Relaxed structures from a DFT study of SiBr2Cl adsorbed on Sc/Si-terminated ScSi(010) (axes c < a < b)

They can include metastable forms and reference structures, such as a clean host or a free molecule. Learned potentials proposed many of the starting structures, and made any amorphous part.

A slab (Br2ClSc32Si33), relaxed in rev-vdW-DF2 with the first 32 atoms held:
68
Lattice="10.8048 0 0 -0.896 10.7675 0 0 0 25" pbc="T T F"
Sc 0.619 0.673 6
Sc 6.022 0.673 6
Sc 3.096 3.365 6
Sc 8.499 3.365 6
Sc 0.171 6.057 6
Sc 5.574 6.057 6
Sc 2.648 8.749 6
Sc 8.051 8.749 6
Si 3.321 0.673 6.562
Si 8.723 0.673 6.562
Si 0.395 3.365 6.562
Si 5.798 3.365 6.562
Si 2.873 6.057 6.562
Si 8.275 6.057 6.562
Si -0.053 8.749 6.562
Si 5.35 8.749 6.562
Si 4.559 2.019 8.182
Si 9.961 2.019 8.182
Si 1.634 4.711 8.182
Si 7.036 4.711 8.182
Si 4.111 7.403 8.182
Si 9.514 7.403 8.182
Si 1.186 10.095 8.182
Si 6.588 10.095 8.182
Sc 1.858 2.019 8.744
Sc 7.26 2.019 8.744
Sc 4.335 4.711 8.744
Sc 9.738 4.711 8.744
Sc 1.41 7.403 8.744
Sc 6.812 7.403 8.744
Sc 3.887 10.095 8.744
Sc 9.289 10.095 8.744
Sc 4.549 2.022 10.932
Sc 1.632 4.709 10.934
Sc 7.034 4.704 10.94
Sc 4.112 7.406 10.94
Sc 9.518 7.397 10.926
Sc 1.186 10.095 10.949
Sc 6.584 10.096 10.941
Sc 9.954 2.019 10.952
Si 1.846 2.017 11.503
Si 7.26 2.021 11.505
Si 4.336 4.719 11.493
Si 9.732 4.707 11.518
Si 1.415 7.401 11.507
Si 6.806 7.387 11.479
Si 3.886 10.092 11.5
Si 9.294 10.101 11.482
Si 8.067 8.71 13.019
Si 5.987 0.701 13.105
Si 0.18 6.051 13.144
Si 5.571 6.076 13.147
Si 0.603 0.682 13.17
Si 3.088 3.37 13.153
Si 8.491 3.35 13.172
Si 2.671 8.752 13.166
Sc 3.308 0.678 13.591
Sc 0.391 3.362 13.597
Sc 5.782 3.379 13.587
Sc 2.881 6.057 13.588
Sc -0.077 8.762 13.617
Sc 8.688 0.599 13.673
Sc 8.276 6.076 13.692
Sc 5.418 8.8 13.676
Si 9.173 8.818 15.827
Br 6.796 9.999 15.949
Br 8.146 6.608 16.366
Cl 9.639 9.42 17.812

A slab (Br2ClSc32Si33), relaxed in rev-vdW-DF2 with the first 32 atoms held:
68
Lattice="10.8048 0 0 -0.896 10.7675 0 0 0 25" pbc="T T F"
Sc 0.619 0.673 6
Sc 6.022 0.673 6
Sc 3.096 3.365 6
Sc 8.499 3.365 6
Sc 0.171 6.057 6
Sc 5.574 6.057 6
Sc 2.648 8.749 6
Sc 8.051 8.749 6
Si 3.321 0.673 6.562
Si 8.723 0.673 6.562
Si 0.395 3.365 6.562
Si 5.798 3.365 6.562
Si 2.873 6.057 6.562
Si 8.275 6.057 6.562
Si -0.053 8.749 6.562
Si 5.35 8.749 6.562
Si 4.559 2.019 8.182
Si 9.961 2.019 8.182
Si 1.634 4.711 8.182
Si 7.036 4.711 8.182
Si 4.111 7.403 8.182
Si 9.514 7.403 8.182
Si 1.186 10.095 8.182
Si 6.588 10.095 8.182
Sc 1.858 2.019 8.744
Sc 7.26 2.019 8.744
Sc 4.335 4.711 8.744
Sc 9.738 4.711 8.744
Sc 1.41 7.403 8.744
Sc 6.812 7.403 8.744
Sc 3.887 10.095 8.744
Sc 9.289 10.095 8.744
Sc 4.562 2.02 10.94
Sc 9.966 2.009 10.932
Sc 1.627 4.708 10.94
Sc 7.038 4.707 10.942
Sc 4.105 7.407 10.926
Sc 1.184 10.092 10.934
Sc 6.589 10.095 10.95
Sc 9.515 7.395 10.952
Si 1.866 2.021 11.493
Si 7.258 2.018 11.5
Si 4.32 4.704 11.479
Si 9.74 4.71 11.505
Si 1.407 7.396 11.519
Si 6.819 7.408 11.482
Si 3.885 10.099 11.507
Si 9.288 10.083 11.503
Si 5.534 6.07 13.019
Si 8.53 3.332 13.105
Si 3.116 3.364 13.146
Si 2.643 8.757 13.144
Si 0.626 0.665 13.153
Si 6.023 0.696 13.167
Si 0.158 6.048 13.172
Si 8.062 8.733 13.17
Sc 3.32 0.682 13.588
Sc 8.729 0.661 13.591
Sc 0.411 3.351 13.587
Sc -0.055 8.745 13.597
Sc 5.365 8.725 13.617
Sc 5.844 3.437 13.676
Sc 8.204 6.016 13.673
Sc 2.892 6.059 13.695
Si 5.557 7.179 15.826
Br 6.925 4.909 15.948
Br 3.438 5.966 16.365
Cl 6.12 7.696 17.81

A slab (Br2ClSc32Si33), relaxed in rev-vdW-DF2 with the first 32 atoms held:
68
Lattice="10.8048 0 0 -0.896 10.7675 0 0 0 25" pbc="T T F"
Sc 0.619 0.673 6
Sc 6.022 0.673 6
Sc 3.096 3.365 6
Sc 8.499 3.365 6
Sc 0.171 6.057 6
Sc 5.574 6.057 6
Sc 2.648 8.749 6
Sc 8.051 8.749 6
Si 3.321 0.673 6.562
Si 8.723 0.673 6.562
Si 0.395 3.365 6.562
Si 5.798 3.365 6.562
Si 2.873 6.057 6.562
Si 8.275 6.057 6.562
Si -0.053 8.749 6.562
Si 5.35 8.749 6.562
Si 4.559 2.019 8.182
Si 9.961 2.019 8.182
Si 1.634 4.711 8.182
Si 7.036 4.711 8.182
Si 4.111 7.403 8.182
Si 9.514 7.403 8.182
Si 1.186 10.095 8.182
Si 6.588 10.095 8.182
Sc 1.858 2.019 8.744
Sc 7.26 2.019 8.744
Sc 4.335 4.711 8.744
Sc 9.738 4.711 8.744
Sc 1.41 7.403 8.744
Sc 6.812 7.403 8.744
Sc 3.887 10.095 8.744
Sc 9.289 10.095 8.744
Sc 4.56 2.017 10.931
Sc 9.962 2.017 10.942
Sc 1.636 4.704 10.93
Sc 7.045 4.716 10.94
Sc 4.111 7.409 10.94
Sc 9.513 7.406 10.945
Sc 6.576 10.103 10.923
Sc 1.175 10.092 10.956
Si 1.854 2.012 11.52
Si 7.264 2.031 11.495
Si 4.344 4.705 11.5
Si 9.735 4.7 11.49
Si 1.408 7.41 11.5
Si 6.813 7.406 11.487
Si 3.871 10.095 11.503
Si 9.29 10.101 11.502
Si 3.11 3.355 13.145
Si 0.189 6.013 13.05
Si 5.61 6.064 13.147
Si 8.007 8.79 13.074
Si 0.61 0.651 13.181
Si 6.012 0.681 13.15
Si 8.5 3.387 13.153
Si 2.632 8.767 13.173
Sc 3.317 0.673 13.601
Sc 8.703 0.686 13.587
Sc 5.807 3.37 13.591
Sc 2.89 6.073 13.583
Sc 5.34 8.755 13.586
Sc 0.403 3.381 13.702
Sc 8.337 6.133 13.706
Sc -0.115 8.643 13.744
Si 1.471 5.993 15.785
Br 9.437 7.382 15.912
Cl 0.299 4.106 16.2
Br 1.754 6.705 17.941

A slab (Br2ClSc32Si33), relaxed in rev-vdW-DF2 with the first 32 atoms held:
68
Lattice="10.8048 0 0 -0.896 10.7675 0 0 0 25" pbc="T T F"
Sc 0.619 0.673 6
Sc 6.022 0.673 6
Sc 3.096 3.365 6
Sc 8.499 3.365 6
Sc 0.171 6.057 6
Sc 5.574 6.057 6
Sc 2.648 8.749 6
Sc 8.051 8.749 6
Si 3.321 0.673 6.562
Si 8.723 0.673 6.562
Si 0.395 3.365 6.562
Si 5.798 3.365 6.562
Si 2.873 6.057 6.562
Si 8.275 6.057 6.562
Si -0.053 8.749 6.562
Si 5.35 8.749 6.562
Si 4.559 2.019 8.182
Si 9.961 2.019 8.182
Si 1.634 4.711 8.182
Si 7.036 4.711 8.182
Si 4.111 7.403 8.182
Si 9.514 7.403 8.182
Si 1.186 10.095 8.182
Si 6.588 10.095 8.182
Sc 1.858 2.019 8.744
Sc 7.26 2.019 8.744
Sc 4.335 4.711 8.744
Sc 9.738 4.711 8.744
Sc 1.41 7.403 8.744
Sc 6.812 7.403 8.744
Sc 3.887 10.095 8.744
Sc 9.289 10.095 8.744
Sc 4.558 2.012 10.941
Sc 9.96 2.017 10.934
Sc 1.635 4.715 10.94
Sc 7.042 4.705 10.926
Sc 4.108 7.404 10.942
Sc 9.514 7.404 10.95
Sc 1.176 10.098 10.932
Sc 6.581 10.096 10.952
Si 1.86 2.027 11.493
Si 7.255 2.016 11.519
Si 4.33 4.695 11.479
Si 9.743 4.709 11.507
Si 1.41 7.401 11.5
Si 6.818 7.41 11.481
Si 3.887 10.097 11.505
Si 9.279 10.093 11.503
Si 5.591 6.019 13.018
Si 3.094 3.385 13.147
Si 8.509 3.36 13.144
Si 2.615 8.777 13.106
Si 0.611 0.679 13.153
Si 6.014 0.659 13.173
Si 0.195 6.06 13.167
Si 8.035 8.759 13.17
Sc 3.306 0.688 13.588
Sc 8.719 0.67 13.597
Sc 0.405 3.366 13.588
Sc 8.25 6.07 13.617
Sc -0.065 8.754 13.591
Sc 5.8 3.385 13.694
Sc 2.942 6.109 13.676
Sc 5.316 8.675 13.673
Si 6.696 6.131 15.829
Br 4.322 7.307 15.95
Br 5.675 3.914 16.366
Cl 7.169 6.731 17.812

A slab (Br2ClSc32Si33), relaxed in rev-vdW-DF2 with the first 32 atoms held:
68
Lattice="10.8048 0 0 -0.896 10.7675 0 0 0 25" pbc="T T F"
Sc 0.619 0.673 6
Sc 6.022 0.673 6
Sc 3.096 3.365 6
Sc 8.499 3.365 6
Sc 0.171 6.057 6
Sc 5.574 6.057 6
Sc 2.648 8.749 6
Sc 8.051 8.749 6
Si 3.321 0.673 6.562
Si 8.723 0.673 6.562
Si 0.395 3.365 6.562
Si 5.798 3.365 6.562
Si 2.873 6.057 6.562
Si 8.275 6.057 6.562
Si -0.053 8.749 6.562
Si 5.35 8.749 6.562
Si 4.559 2.019 8.182
Si 9.961 2.019 8.182
Si 1.634 4.711 8.182
Si 7.036 4.711 8.182
Si 4.111 7.403 8.182
Si 9.514 7.403 8.182
Si 1.186 10.095 8.182
Si 6.588 10.095 8.182
Sc 1.858 2.019 8.744
Sc 7.26 2.019 8.744
Sc 4.335 4.711 8.744
Sc 9.738 4.711 8.744
Sc 1.41 7.403 8.744
Sc 6.812 7.403 8.744
Sc 3.887 10.095 8.744
Sc 9.289 10.095 8.744
Sc 4.555 2.021 10.94
Sc 1.625 4.713 10.934
Sc 4.109 7.393 10.941
Sc 9.51 7.402 10.936
Sc 1.185 10.099 10.94
Sc 6.595 10.088 10.924
Sc 9.964 2.02 10.952
Sc 7.029 4.714 10.953
Si 1.858 2.016 11.504
Si 7.269 2.03 11.474
Si 4.335 4.713 11.508
Si 9.726 4.709 11.504
Si 1.41 7.411 11.491
Si 6.805 7.4 11.523
Si 3.878 10.073 11.471
Si 9.294 10.093 11.511
Si 6.041 0.632 12.991
Si 3.061 3.394 13.109
Si 8.058 8.744 13.147
Si 2.644 8.769 13.143
Si 0.645 0.676 13.172
Si 8.481 3.376 13.171
Si 5.565 6.043 13.177
Si 0.162 6.063 13.153
Sc 8.69 0.689 13.619
Sc 0.381 3.371 13.593
Sc 2.856 6.074 13.59
Sc 8.271 6.053 13.601
Sc -0.043 8.749 13.589
Sc 3.403 0.726 13.678
Sc 5.76 3.282 13.674
Sc 5.346 8.778 13.705
Si 7.029 0.82 15.729
Cl 4.824 1.879 15.78
Br 5.12 9.355 16.352
Br 7.516 1.596 17.857
